Relaxed structures: Pm-3m ZrRu(110) on F-43m CdTe(110)

2 cells of ZrRu(110) on 1 of CdTe(110), with [1-10] along [1-10]; the film is strained by +0.3% and +0.3% in the plane and −0.2% along its normal. The learned potential PET-MAD placed the film on the substrate, for up to three pairs of terminations. DFT then relaxed up to 6 Å on each side of the interface, with the rest of the substrate held and the rest of the film rigid, and the same atoms of each slab alone.

The interface (10 Cd, 10 Ru, 10 Te and 10 Zr atoms), relaxed in r2SCAN+rVV10:
40
Lattice="4.6152 0 0 0 6.5269 0 0 0 46.08" pbc="T T F"
Te 4.613 5.041 6.656
Cd 2.304 3.733 7.462
Cd 4.614 6.459 9.076
Te 2.305 1.579 9.204
Cd 2.308 3.264 11.466
Te 0 4.895 11.466
Cd 0 0 13.774
Te 2.308 1.632 13.774
Cd 2.308 3.264 16.081
Te 0 4.895 16.081
Cd 0 0 18.389
Te 2.308 1.632 18.389
Cd 2.308 3.264 20.697
Te 0 4.895 20.697
Cd 0 0 23.004
Te 2.308 1.632 23.004
Cd 2.41 3.24 25.316
Te 0.087 4.882 25.27
Cd 3.856 5.601 27.834
Te 2.486 1.889 27.851
Zr 1.37 0.329 30.102
Zr 1.361 3.635 30.067
Ru 3.8 1.983 30.327
Ru 3.709 5.246 30.397
Zr 3.687 0.343 32.487
Ru 1.381 1.973 32.462
Zr 3.684 3.594 32.479
Ru 1.385 5.229 32.499
Zr 1.38 0.338 34.777
Ru 3.688 1.97 34.777
Zr 1.38 3.602 34.777
Ru 3.688 5.234 34.777
Zr 3.688 0.34 37.11
Ru 1.378 1.968 37.091
Zr 3.688 3.603 37.11
Ru 1.378 5.232 37.091
Ru 3.684 1.97 39.173
Ru 3.684 5.233 39.173
Zr 1.377 0.34 39.418
Zr 1.377 3.603 39.418

The strained slab of Pm-3m ZrRu(110) alone (10 Ru and 10 Zr atoms), relaxed in r2SCAN+rVV10:
20
Lattice="4.6152 0 0 0 6.5269 0 0 0 22.4" pbc="T T F"
Zr 1.357 0.371 6.587
Zr 1.357 3.634 6.587
Ru 3.664 2.002 6.8
Ru 3.664 5.266 6.8
Zr 3.665 0.37 8.895
Ru 1.357 2.002 8.908
Zr 3.665 3.634 8.895
Ru 1.357 5.266 8.908
Zr 1.357 0.371 11.198
Ru 3.665 2.002 11.198
Zr 1.357 3.634 11.198
Ru 3.665 5.266 11.198
Zr 3.665 0.372 13.53
Ru 1.355 2.001 13.511
Zr 3.665 3.636 13.53
Ru 1.355 5.264 13.511
Ru 3.661 2.002 15.593
Ru 3.661 5.266 15.593
Zr 1.355 0.372 15.838
Zr 1.355 3.636 15.838
